Relaxed point defects in La15Al16O48 (R32)

Each is one defect in a periodic cell, named by the atoms that it adds and removes. Nearby atoms may have rearranged, and its site needn't be the most stable one. Unless it was free, the lattice is the bulk crystal's, which may come from another functional.

One O vacancy (Al16La15O47), relaxed in r2SCAN:
78
Lattice="-5.3546 3.0915 8.7417 -5.3546 -3.0915 -8.7417 0 0 26.225" pbc="T T T"
O -5.171 -1.554 -4.317
O -6.655 -0.863 -2.23
Al -8.07 -1.518 -1.073
O -7.85 0 0
La -5.41 0 0
O -3.926 -2.074 0.12
Al -5.343 -3.075 1.11
O -3.925 0.578 1.995
O -5.544 -1.566 2.214
O -9.304 0.739 2.23
Al -10.701 -0.001 3.216
Al -5.343 -0.022 3.268
O -4.001 -0.864 4.3
La -8.015 1.528 4.327
O -1.331 -0.676 4.435
O -6.68 -0.653 4.46
O -8.258 -0.041 6.527
O -6.732 2.207 6.478
O -6.678 -2.194 6.638
O -2.793 -0.007 6.552
La -5.309 0.056 6.596
Al -8.006 1.391 7.54
La -2.661 -1.498 8.744
O -6.733 0.661 8.664
O -1.302 0.7 8.672
O -5.171 -1.594 8.767
O -3.95 0.743 8.787
Al -5.346 0.059 9.814
O -6.685 -0.866 10.857
La -2.753 1.58 10.879
La -5.401 -3.055 10.953
O -9.355 -0.676 10.988
O -4.007 -0.662 11.008
La -7.959 1.508 10.979
O -5.502 1.5 10.992
Al -8.028 -1.547 12.019
Al -2.662 -1.531 12.03
O -4.008 2.205 13.036
O -7.862 0 13.113
La -5.307 0 13.113
O -2.481 0 13.113
La -0.015 0 13.113
O -4.008 -2.205 13.189
Al -8.028 1.547 14.206
Al -2.662 1.531 14.195
La -7.959 -1.508 15.246
O -5.502 -1.5 15.233
O -9.355 0.676 15.237
O -4.007 0.662 15.217
La -2.753 -1.58 15.346
La -5.401 3.055 15.272
O -6.685 0.866 15.368
Al -5.346 -0.059 16.411
O -3.95 -0.743 17.438
La -2.661 1.498 17.481
O -5.171 1.594 17.458
O -6.733 -0.661 17.561
O -1.302 -0.7 17.553
Al -8.006 -1.391 18.685
La -5.309 -0.056 19.629
O -6.678 2.194 19.587
O -6.732 -2.207 19.747
O -8.258 0.041 19.698
O -2.793 0.007 19.673
O -6.68 0.653 21.765
O -1.331 0.676 21.791
La -8.015 -1.528 21.898
O -4.001 0.864 21.925
Al -10.701 0.001 23.009
Al -5.343 0.022 22.957
O -9.304 -0.739 23.996
O -5.544 1.566 24.011
O -3.925 -0.578 24.23
Al -5.343 3.075 25.115
O -3.926 2.074 26.105
Al -8.07 1.518 27.298
O -6.655 0.863 28.455
O -5.171 1.554 30.542
